Relaxed structures from a DFT study of an O vacancy near the interface of amorphous Al2O3 on amorphous In3GaZn2O8

They can include metastable forms and reference structures, such as a clean host or a free molecule. Learned potentials proposed many of the starting structures, and made any amorphous part.

A reaction's end (Al52Ga10HIn30O157Zn20, charge +1), relaxed in r2SCAN:
270
Lattice="11 0 0 0 11 0 0 0 26.1985" pbc="T T T"
O 7.525 9.487 0.246
O 0.31 10.065 0.207
In 8.206 3.537 0.429
O 5.507 7.164 0.59
In 2.537 3.756 0.664
Zn 3.58 0.349 0.779
Zn 6.933 0.255 0.815
O 9.203 5.2 1.01
Ga 5.711 5.286 1.056
In 3.44 7.463 1.109
In 9.378 9.102 1.087
O 5.965 3.204 1.156
O 1.292 7.736 1.154
O 3.837 5.227 1.426
In 0.076 6.027 1.435
Zn 0.029 2.425 1.635
O 9.161 2.245 1.714
O 3.258 9.679 1.738
O 3.28 2.043 1.916
Zn 1.322 9.715 1.961
O 1.014 3.991 2.27
O 5.844 0.125 2.427
O 9.445 7.495 2.421
O 0.852 0.794 2.559
O 8.848 10.52 2.576
Zn 8.449 5.738 2.73
In 5.324 2.129 2.804
O 6.513 5.657 2.754
O 3.919 7.272 3.166
Zn 4.124 5.203 3.429
Ga 10.32 0.092 3.515
Ga 2.329 1.537 3.474
Zn 8.864 2.735 3.546
O 0.567 6.518 3.629
O 0.245 9.444 3.644
In 4.274 9.457 3.574
O 7.155 1.973 3.947
O 9.436 4.514 4.019
Ga 10.193 7.743 4.138
O 4.709 3.538 4.212
O 6.152 8.925 4.193
In 7.261 10.703 4.153
O 3.542 0.372 4.277
In 0.645 4.441 4.329
Zn 2.308 7.131 4.312
O 10.041 1.507 4.608
In 6.42 6.899 4.591
O 2.654 5.297 4.833
O 1.767 2.583 4.884
O 8.543 7.139 5.029
O 2.96 8.717 5.244
Zn 1.191 9.492 5.383
In 6.321 2.881 5.641
O 8.842 10.162 5.581
O 6.85 5 5.689
O 10.852 8.107 5.919
O 6.338 0.483 5.987
Zn 4.308 0.497 6.051
In 8.959 5.006 6.07
In 3.157 3.891 6.186
O 0.107 4.842 6.323
O 5.186 6.959 6.305
In 9.166 1.045 6.476
Zn 1.194 1.585 6.521
O 4.519 2.373 6.611
O 8.149 2.958 6.75
In 8.877 8.42 6.873
O 1.223 10.655 6.871
Zn 0.395 6.572 7.075
In 3.894 8.264 7.158
Zn 5.876 5.487 7.333
O 10.637 1.933 7.544
O 4.296 10.313 7.632
O 2.131 2.851 7.728
O 9.371 6.44 7.667
O 1.798 7.759 7.892
In 6.432 10.764 8.009
O 4.186 4.724 8.082
O 7.187 8.756 8.06
Ga 0.948 9.473 8.223
O 8.363 0.554 8.382
In 4.009 2.557 8.697
O 10.191 9.166 8.81
O 5.958 1.723 8.902
In 7.799 2.774 8.856
O 6.849 4.817 8.925
In 0.394 3.035 9.079
Zn 8.647 5.607 9.257
O 4.374 8.056 9.293
O 9.468 3.861 9.708
Zn 2.304 7.489 9.832
O 1.81 9.673 9.855
In 3.939 10.14 9.875
O 3.229 1.117 10.021
In 6.586 8.211 10.006
In 4.856 5.194 10.059
In 9.288 0.062 10.154
O 6.056 10.268 10.222
O 10.829 1.39 10.431
O 1.825 3.718 10.407
O 8.53 7.198 10.433
Ga 10.186 8.045 10.351
O 0.56 6.902 10.65
Zn 1.456 0.437 10.678
O 4.653 3.241 10.717
Zn 5.988 1.629 10.911
O 7.978 1.666 10.877
O 3.225 6.283 11.072
O 6.046 6.471 11.182
Ga 3.014 2.69 11.532
O 9.883 9.515 11.527
In 9.321 2.914 11.824
In 1.455 5.277 11.862
O 3.746 9.55 12.012
Zn 7.92 6.32 12.131
O 2.106 1.246 12.339
In 4.502 7.489 12.271
O 10.84 4.051 12.501
O 8.025 4.486 12.643
O 6.282 8.61 12.589
O 5.32 1.276 12.697
Zn 5.526 10.38 12.747
O 2.908 4.01 12.832
O 10.034 1.389 13.323
Ga 9.946 8.936 13.292
O 8.727 7.532 13.486
Ga 0.855 1.418 13.628
In 2.466 9.476 13.633
O 0.644 8.351 13.732
O 3.416 7.539 13.983
O 1.002 5.615 14.12
Ga 5.896 2.097 14.203
Al 10.997 4.205 14.231
O 5.707 3.96 14.343
Al 7.59 4.187 14.312
Zn 3.796 4.415 14.365
O 7.708 2.397 14.513
In 7.154 8.503 14.506
O 1.302 10.914 14.594
O 6.332 10.423 14.651
O 0.963 2.845 14.771
O 9.383 9.874 14.822
Al 0.797 7.087 14.967
In 9.163 1.041 15.218
O 9.501 4.436 15.21
O 7.348 5.72 15.319
O 3.097 9.381 15.723
Al 3.667 7.635 15.808
O 5.252 1.59 15.92
O 4.043 5.762 15.856
O 10.257 7.236 15.877
O 5.645 7.655 15.886
Al 8.979 6.011 16.018
Al 6.128 0.074 16.247
Al 5.784 5.743 16.187
O 3.029 3.532 16.288
O 1.961 6.932 16.259
Al 9.779 8.931 16.309
Al 1.838 10.506 16.273
Al 1.244 2.626 16.54
O 8.108 8.329 16.629
O 10.403 2.037 16.707
Al 2.371 5.204 16.668
O 7.822 0.322 16.779
O 2.097 1.126 16.872
O 0.284 9.716 16.938
Al 4.559 2.886 16.961
O 0.66 4.338 17.011
O 5.77 4.209 17.226
Al 9.738 3.609 17.27
Al 6.527 8.372 17.418
O 5.469 9.865 17.361
O 8.789 5.197 17.593
O 8.04 2.835 17.763
O 3.915 7.722 17.913
O 6.345 6.519 18.029
O 2.583 10.242 18.218
Al 7.911 1.19 18.316
Al 7.243 4.316 18.316
H 5.412 6.54 18.343
O 2.554 5.311 18.432
Al 4.079 9.405 18.35
O 4.214 2.058 18.457
Al 2.546 1.139 18.701
O 1.429 2.588 18.749
Al 0.819 9.639 18.673
Al 2.679 6.97 18.942
Al 1.086 4.387 19.028
O 10.199 3.514 19.098
O 6.453 0.624 19.157
O 1.319 8.025 19.168
O 6.843 8.62 19.202
O 9.311 0.884 19.349
O 10.123 9.102 19.272
O 0.029 5.794 19.389
O 0.775 0.231 19.532
Al 10.864 1.867 19.474
Al 7.21 6.95 19.763
Al 9.447 5.044 19.861
Al 10.657 7.463 19.897
Al 5.06 1.576 19.973
O 8.889 6.796 20.037
O 4.516 9.382 20.138
Al 6.351 10.047 20.287
Al 9.444 10.368 20.265
O 3.327 0.911 20.39
O 3.41 6.79 20.547
O 5.909 6.391 20.828
O 1.775 4.342 20.878
O 5.887 2.863 20.987
O 7.936 10.248 21.079
O 0.398 1.933 21.229
Al 4.777 7.791 21.32
Al 0.913 0.224 21.447
O 5.532 0.392 21.378
Al 5.974 4.647 21.393
O 2.036 9.853 21.529
Al 3.752 10.515 21.478
O 9.784 4.655 21.572
Al 2.864 5.524 21.638
O 0.101 7.458 21.61
O 10.38 10.424 21.73
O 6.164 8.768 21.936
Al 1.303 3.125 22.072
O 4.276 4.591 22.21
Al 6.477 1.683 22.339
Al 1.644 8.195 22.394
Al 0.044 5.785 22.503
O 3.575 8.31 22.582
O 8.131 2.318 22.7
Al 7.504 9.607 22.668
O 7.112 4.88 22.817
O 1.824 6.336 22.799
Al 8.771 4.142 22.948
O 2.691 2.44 23.004
O 0.565 4.078 23.317
O 3.929 10.944 23.288
O 0.961 0.442 23.416
Al 10.404 10.039 23.434
O 6.938 0.099 23.549
Al 4.068 3.412 23.535
O 8.929 8.935 23.477
O 5.528 2.421 23.688
O 9.715 5.911 23.711
Al 2.59 0.877 23.875
O 0.691 8.832 23.857
O 4.949 6.45 24.013
Al 6.492 5.781 24.242
Al 4.08 7.911 24.215
Al 8.556 1.597 24.288
Al 9.179 7.402 24.412
Al 5.347 10.812 24.362
O 9.791 0.355 24.576
O 9.3 3.393 24.597
O 7.486 7.137 24.841
O 5.32 9.104 24.814
Al 0.035 3.855 24.969
O 3.95 3.399 25.31
O 2.752 8.036 25.342
Al 0.487 0.61 25.384
O 2.304 0.615 25.553
O 7.421 1.808 25.648
Al 5.641 2.602 25.596
O 6.529 4.618 25.573
Al 0.959 8.408 25.623
O 5.143 0.781 25.835
O 10.207 7.766 25.789
Al 6.489 8.234 25.835
O 0.414 2.338 25.863
O 0.978 4.964 25.963

A reaction's end (Al52Ga10HIn30O157Zn20, charge +1), relaxed in HSE06:
270
Lattice="11 0 0 0 11 0 0 0 26.1985" pbc="T T T"
O 7.525 9.488 0.249
O 0.295 10.052 0.203
In 8.209 3.531 0.433
O 5.491 7.183 0.569
In 2.554 3.755 0.703
Zn 3.582 0.343 0.768
Zn 6.932 0.25 0.814
O 9.223 5.171 1.027
Ga 5.718 5.314 1.07
In 3.435 7.472 1.094
O 1.291 7.712 1.122
In 9.369 9.085 1.078
O 5.987 3.186 1.154
O 3.853 5.225 1.43
In 0.082 6.009 1.417
Zn 0.034 2.396 1.62
O 9.162 2.242 1.708
O 3.254 9.672 1.739
O 3.283 2.025 1.924
Zn 1.316 9.71 1.95
O 1.022 3.964 2.269
O 5.85 0.13 2.426
O 9.466 7.484 2.395
O 0.852 0.78 2.574
O 8.851 10.489 2.584
Zn 8.465 5.726 2.74
In 5.342 2.121 2.792
O 6.522 5.691 2.751
O 3.897 7.27 3.143
Zn 4.124 5.184 3.438
Ga 10.316 0.068 3.52
Ga 2.336 1.517 3.485
Zn 8.871 2.697 3.549
O 0.569 6.488 3.601
O 0.25 9.428 3.639
In 4.252 9.434 3.577
O 7.153 1.954 3.956
O 9.437 4.484 4.023
Ga 10.207 7.725 4.11
O 4.733 3.514 4.189
O 6.13 8.929 4.19
In 7.254 10.694 4.161
O 3.529 0.338 4.289
In 0.646 4.425 4.316
Zn 2.308 7.094 4.302
O 10.032 1.47 4.62
In 6.438 6.909 4.597
O 2.66 5.26 4.839
O 1.766 2.568 4.886
O 8.546 7.136 4.992
O 2.939 8.69 5.234
Zn 1.182 9.478 5.396
In 6.314 2.882 5.625
O 8.828 10.165 5.594
O 6.864 4.993 5.68
O 10.841 8.084 5.892
Zn 4.337 0.493 6.048
O 6.358 0.485 6.003
In 8.963 4.971 6.062
In 3.12 3.87 6.217
O 0.105 4.848 6.289
O 5.167 6.932 6.268
In 9.15 1.037 6.494
Zn 1.163 1.584 6.533
O 4.52 2.378 6.607
O 8.115 2.941 6.76
In 8.889 8.4 6.836
O 1.167 10.649 6.879
Zn 0.375 6.564 7.07
In 3.887 8.243 7.121
Zn 5.861 5.463 7.311
O 10.597 2.02 7.503
O 9.345 6.41 7.642
O 4.329 10.273 7.606
O 2.126 2.82 7.755
O 1.784 7.751 7.871
O 7.185 8.737 7.969
In 6.45 10.749 8.01
O 4.172 4.698 8.072
Ga 0.933 9.458 8.229
O 8.367 0.552 8.419
In 4.01 2.518 8.693
O 10.185 9.131 8.796
O 5.963 1.703 8.934
In 7.785 2.772 8.858
O 6.822 4.815 8.922
In 0.363 2.998 9.108
O 4.383 8.002 9.213
Zn 8.634 5.589 9.252
O 9.436 3.838 9.735
Zn 2.254 7.505 9.823
O 1.835 9.632 9.838
In 3.968 10.079 9.844
In 6.551 8.119 9.851
O 3.289 1.04 9.967
In 4.792 5.213 10.034
In 9.267 0.096 10.213
O 6.078 10.143 10.202
Ga 10.134 8.056 10.345
O 10.885 1.306 10.359
O 1.769 3.766 10.406
O 8.489 7.19 10.418
Zn 1.54 0.433 10.652
O 4.59 3.262 10.705
O 0.506 6.917 10.653
Zn 5.949 1.674 10.927
O 7.971 1.697 10.913
O 3.188 6.316 11.052
O 5.991 6.497 11.137
O 9.828 9.511 11.534
Ga 2.958 2.814 11.556
In 9.223 2.989 11.897
In 1.39 5.336 11.856
O 3.736 9.509 12.003
Zn 7.843 6.43 12.169
O 2.115 1.334 12.3
In 4.475 7.462 12.292
O 10.815 4.039 12.497
O 5.357 1.192 12.678
O 7.978 4.577 12.697
O 6.23 8.513 12.748
Zn 5.55 10.307 12.713
O 2.885 4.137 12.831
O 10.05 1.431 13.326
Ga 9.941 8.957 13.31
O 8.709 7.575 13.542
Ga 0.872 1.444 13.604
In 2.49 9.453 13.655
O 0.644 8.392 13.754
O 0.925 5.679 14.047
O 3.419 7.535 14.019
Ga 5.914 1.963 14.212
Al 0.018 4.216 14.218
O 5.628 3.821 14.253
Al 7.398 4.179 14.293
Zn 3.803 4.422 14.394
O 7.711 2.416 14.477
In 7.162 8.565 14.593
O 1.375 10.954 14.565
O 1.018 2.876 14.745
O 6.375 10.497 14.673
O 9.429 9.936 14.825
Al 0.781 7.105 14.969
In 9.181 1.093 15.216
O 9.616 4.424 15.295
O 7.327 5.607 15.433
O 3.096 9.383 15.739
O 4.072 5.778 15.904
O 10.234 7.272 15.876
Al 3.653 7.635 15.852
O 5.278 1.57 15.954
Al 9.019 5.979 15.99
O 5.667 7.665 15.958
O 1.947 6.896 16.247
Al 6.18 0.074 16.303
O 3.064 3.539 16.275
Al 9.789 8.977 16.307
Al 1.853 10.531 16.261
Al 5.774 5.859 16.415
Al 1.294 2.633 16.505
O 8.101 8.475 16.628
O 10.464 2.043 16.685
Al 2.421 5.205 16.702
O 7.863 0.41 16.787
O 2.14 1.142 16.866
O 0.313 9.734 16.933
Al 4.582 2.882 16.955
O 0.735 4.322 17.037
Al 9.851 3.643 17.218
O 5.762 4.199 17.239
O 5.514 9.861 17.393
Al 6.549 8.303 17.467
O 8.975 5.236 17.613
O 8.098 2.936 17.722
O 3.886 7.757 17.879
Al 7.338 4.502 18.025
O 6.662 6.393 18.009
O 2.6 10.277 18.234
Al 7.939 1.296 18.306
Al 4.091 9.419 18.331
O 4.226 2.085 18.462
O 2.592 5.314 18.456
Al 2.589 1.157 18.695
Al 0.843 9.642 18.669
O 1.465 2.574 18.78
Al 2.718 6.978 18.949
Al 1.137 4.374 19.037
O 6.481 0.701 19.142
O 10.254 3.524 19.089
O 1.347 8.035 19.186
O 6.803 8.606 19.224
O 9.322 0.93 19.34
O 10.132 9.103 19.251
O 0.105 5.805 19.424
O 0.752 0.215 19.549
Al 10.895 1.873 19.473
H 7.645 4.591 19.694
Al 7.19 6.942 19.687
Al 9.53 5.052 19.806
Al 10.66 7.472 19.884
Al 5.083 1.628 19.968
O 8.88 6.749 19.975
O 4.523 9.41 20.131
Al 9.464 10.394 20.229
Al 6.352 10.083 20.251
O 3.351 0.938 20.387
O 3.455 6.772 20.552
O 5.966 6.308 20.825
O 1.799 4.327 20.89
O 5.904 2.956 20.985
O 7.944 10.247 21.029
O 0.405 1.932 21.235
Al 4.808 7.781 21.307
Al 0.9 0.22 21.441
O 5.562 0.446 21.355
Al 3.758 10.532 21.45
O 9.756 4.669 21.543
O 2.044 9.872 21.538
Al 5.872 4.671 21.58
Al 2.84 5.54 21.646
O 0.071 7.484 21.603
O 10.366 10.429 21.718
O 6.167 8.774 21.922
Al 1.3 3.125 22.08
Al 6.487 1.718 22.338
O 4.209 4.595 22.304
Al 1.633 8.209 22.383
Al 0.014 5.803 22.471
O 3.575 8.295 22.562
Al 7.51 9.626 22.625
O 8.133 2.352 22.704
O 1.786 6.354 22.776
O 7.104 4.883 22.882
O 2.658 2.424 23.042
Al 8.787 4.183 22.964
O 0.54 4.091 23.303
O 3.944 10.951 23.257
O 0.944 0.423 23.414
Al 10.394 10.043 23.42
O 6.942 0.113 23.515
O 8.917 8.946 23.456
Al 4.026 3.38 23.591
O 5.516 2.436 23.685
O 9.679 5.922 23.674
O 0.68 8.834 23.847
Al 2.578 0.832 23.861
O 4.981 6.485 23.988
Al 4.086 7.93 24.197
Al 8.569 1.62 24.279
Al 6.503 5.808 24.294
Al 5.359 10.826 24.333
Al 9.176 7.42 24.39
O 9.783 0.358 24.562
O 9.312 3.403 24.603
O 5.321 9.125 24.799
O 7.497 7.16 24.861
Al 0.056 3.824 24.965
O 2.756 8.037 25.325
Al 0.483 0.585 25.367
O 3.954 3.378 25.35
O 2.302 0.565 25.534
O 7.424 1.822 25.629
Al 5.648 2.587 25.609
O 6.537 4.655 25.619
Al 0.955 8.404 25.608
O 5.151 0.774 25.818
O 0.418 2.304 25.848
O 10.203 7.769 25.764
Al 6.481 8.255 25.826
O 0.995 4.921 25.97

A reaction's end (Al52Ga10HIn30O157Zn20, charge +1), relaxed in HSE06:
270
Lattice="11 0 0 0 11 0 0 0 26.1985" pbc="T T T"
O 7.525 9.497 0.247
O 0.307 10.071 0.205
In 8.204 3.533 0.44
O 5.497 7.201 0.592
In 2.559 3.75 0.702
Zn 3.577 0.34 0.759
Zn 6.916 0.253 0.802
O 9.234 5.163 1.04
O 5.979 3.189 1.145
Ga 5.719 5.328 1.066
In 3.432 7.476 1.094
O 1.285 7.725 1.129
In 9.366 9.093 1.079
O 3.855 5.226 1.433
In 0.084 6.019 1.427
Zn 0.031 2.394 1.634
O 9.158 2.24 1.714
O 3.253 9.675 1.741
O 3.285 2.017 1.929
Zn 1.314 9.713 1.956
O 1.036 3.947 2.287
O 5.851 0.126 2.428
O 9.463 7.486 2.396
O 0.851 0.774 2.587
O 8.855 10.482 2.596
Zn 8.471 5.718 2.747
In 5.345 2.121 2.784
O 6.527 5.68 2.753
O 3.89 7.264 3.146
Zn 4.105 5.165 3.439
Ga 10.319 0.061 3.53
Ga 2.338 1.512 3.491
Zn 8.868 2.685 3.555
O 0.561 6.479 3.606
In 4.247 9.427 3.576
O 0.25 9.42 3.654
O 7.148 1.945 3.959
O 9.434 4.47 4.033
Ga 10.202 7.722 4.109
O 4.723 3.499 4.195
O 6.121 8.921 4.202
In 7.25 10.685 4.155
O 3.517 0.32 4.301
In 0.64 4.412 4.323
Zn 2.301 7.08 4.297
O 10.025 1.457 4.634
In 6.427 6.891 4.583
O 1.761 2.552 4.9
O 2.652 5.247 4.85
O 8.536 7.121 4.986
O 2.923 8.675 5.238
Zn 1.169 9.465 5.416
In 6.306 2.864 5.629
O 8.816 10.149 5.598
O 6.865 4.971 5.682
O 10.823 8.07 5.903
Zn 4.341 0.472 6.048
O 6.36 0.473 6.01
In 8.956 4.944 6.074
In 3.109 3.844 6.223
O 0.093 4.836 6.296
O 5.16 6.896 6.25
In 9.142 1.016 6.505
Zn 1.146 1.567 6.543
O 4.516 2.353 6.617
O 8.098 2.917 6.777
In 8.864 8.371 6.809
O 1.128 10.63 6.905
Zn 0.358 6.547 7.081
In 3.871 8.2 7.098
Zn 5.855 5.433 7.307
O 10.578 2.023 7.505
O 4.348 10.228 7.597
O 9.324 6.396 7.66
O 2.118 2.788 7.767
O 1.756 7.738 7.878
O 7.182 8.723 7.959
In 6.455 10.734 8.01
O 4.16 4.669 8.065
Ga 0.897 9.439 8.255
O 8.366 0.52 8.437
In 4.002 2.482 8.699
In 7.789 2.73 8.873
O 6.799 4.809 8.936
O 10.154 9.137 8.868
O 5.962 1.668 8.968
In 0.352 2.955 9.134
O 4.399 7.928 9.164
Zn 8.631 5.539 9.268
O 9.424 3.795 9.748
Zn 2.217 7.492 9.829
In 6.545 8.019 9.793
In 3.957 10.01 9.795
O 3.309 0.966 9.93
O 1.829 9.586 9.85
In 4.743 5.214 10.018
In 9.27 0.033 10.236
O 10.901 1.224 10.347
O 6.073 10.027 10.251
O 1.771 3.752 10.4
Ga 10.085 8.007 10.372
O 8.452 7.118 10.47
O 0.468 6.88 10.635
Zn 1.579 0.415 10.654
O 4.567 3.256 10.708
O 7.977 1.649 10.931
Zn 5.947 1.764 10.968
O 3.169 6.322 11.046
O 5.952 6.473 11.163
Ga 2.946 2.844 11.589
O 9.707 9.395 11.613
In 1.375 5.341 11.839
In 9.19 2.952 11.954
O 3.761 9.434 11.959
Zn 7.76 6.387 12.227
O 2.145 1.334 12.297
In 4.487 7.423 12.332
Zn 5.666 10.223 12.341
O 10.819 4.007 12.456
O 5.389 1.062 12.639
O 7.874 4.505 12.666
O 2.881 4.179 12.837
O 6.32 8.477 12.806
O 10.085 1.409 13.333
Ga 9.935 8.83 13.369
Ga 0.902 1.434 13.612
O 0.683 8.398 13.72
In 2.554 9.478 13.657
O 8.717 7.326 13.802
O 0.892 5.712 13.992
O 3.432 7.55 14.035
O 5.535 3.574 14.239
Al 7.24 4.055 14.238
Al 0.058 4.205 14.17
Ga 5.94 1.677 14.264
O 7.707 2.335 14.418
Zn 3.789 4.306 14.44
O 1.419 10.953 14.569
O 1.076 2.888 14.724
In 7.127 8.706 14.665
O 9.378 9.887 14.797
O 6.414 10.66 14.781
Al 0.836 7.124 14.953
O 9.614 4.443 15.148
In 9.189 1.089 15.212
O 7.228 5.529 15.303
Al 8.967 6.119 15.441
O 10.287 7.321 15.842
O 3.121 9.391 15.751
O 4.104 5.771 15.908
Al 3.692 7.638 15.869
O 5.678 7.692 15.965
O 5.304 1.571 16.077
O 1.982 6.902 16.232
O 3.069 3.552 16.31
Al 9.8 8.987 16.319
Al 1.879 10.54 16.28
Al 5.811 5.85 16.42
Al 6.239 0.127 16.472
Al 1.294 2.66 16.509
O 10.46 2.107 16.631
O 8.099 8.538 16.64
Al 2.445 5.226 16.715
O 7.95 0.459 16.849
O 2.115 1.161 16.882
O 0.31 9.77 16.929
Al 4.605 2.915 17.002
O 0.719 4.367 16.977
Al 9.842 3.737 17.084
O 5.769 4.232 17.317
O 9.044 5.453 17.295
O 5.538 9.854 17.448
Al 6.566 8.292 17.508
O 8.14 3.071 17.643
H 9.682 5.978 17.816
O 3.875 7.766 17.887
O 6.673 6.455 17.98
Al 7.309 4.545 18.247
O 2.596 10.288 18.229
Al 7.98 1.434 18.311
Al 4.085 9.427 18.336
O 4.184 2.131 18.499
O 2.513 5.359 18.475
Al 2.557 1.193 18.712
Al 0.834 9.674 18.671
O 1.447 2.642 18.765
Al 1.024 4.444 19.002
Al 2.695 7.016 18.96
O 6.493 0.792 19.088
O 10.238 3.599 19.052
O 1.312 8.055 19.182
O 10.901 5.868 19.269
O 6.814 8.594 19.264
O 10.123 9.158 19.258
O 9.328 1.02 19.368
O 0.765 0.273 19.526
Al 10.893 1.95 19.468
Al 7.192 6.895 19.715
Al 10.618 7.516 19.916
Al 5.078 1.653 19.965
Al 9.386 5.047 19.958
O 8.87 6.842 20.128
O 4.517 9.427 20.131
Al 9.457 10.461 20.223
Al 6.356 10.08 20.256
O 3.328 0.956 20.404
O 3.417 6.828 20.565
O 1.691 4.451 20.912
O 5.92 6.368 20.855
O 5.898 2.954 20.998
O 7.943 10.306 21.027
O 0.417 1.976 21.227
O 5.566 0.458 21.325
Al 4.806 7.822 21.3
Al 0.919 0.26 21.423
Al 3.757 10.55 21.449
Al 5.912 4.693 21.52
O 2.042 9.887 21.531
O 9.813 4.646 21.616
O 0.14 7.447 21.601
Al 2.843 5.582 21.661
O 10.379 10.467 21.703
O 6.16 8.828 21.927
Al 1.292 3.175 22.08
Al 6.486 1.735 22.332
O 4.223 4.617 22.265
Al 1.661 8.224 22.393
Al 0.072 5.801 22.53
O 3.59 8.332 22.574
Al 7.521 9.654 22.616
O 8.132 2.369 22.717
O 7.109 4.906 22.877
O 1.837 6.382 22.854
O 2.671 2.461 23.013
Al 8.782 4.192 22.999
O 3.95 10.983 23.248
O 0.954 0.457 23.403
O 0.584 4.109 23.356
O 8.932 8.97 23.437
Al 10.41 10.072 23.404
O 6.944 0.133 23.516
Al 4.041 3.417 23.57
O 5.52 2.452 23.686
O 9.703 5.944 23.699
Al 2.587 0.877 23.847
O 0.687 8.86 23.844
O 4.96 6.478 24.039
Al 4.079 7.935 24.207
Al 8.563 1.621 24.282
Al 6.5 5.821 24.29
Al 5.357 10.831 24.326
Al 9.177 7.447 24.382
O 9.793 0.373 24.558
O 9.317 3.411 24.621
O 7.494 7.183 24.844
O 5.314 9.134 24.805
Al 0.058 3.835 24.997
O 3.953 3.39 25.338
O 2.752 8.062 25.337
Al 0.494 0.601 25.363
O 2.312 0.592 25.521
O 7.422 1.826 25.632
Al 5.64 2.587 25.6
O 6.554 4.678 25.627
Al 0.952 8.428 25.61
O 5.151 0.776 25.817
O 10.198 7.798 25.763
Al 6.477 8.264 25.825
O 0.425 2.314 25.868
O 0.998 4.932 26
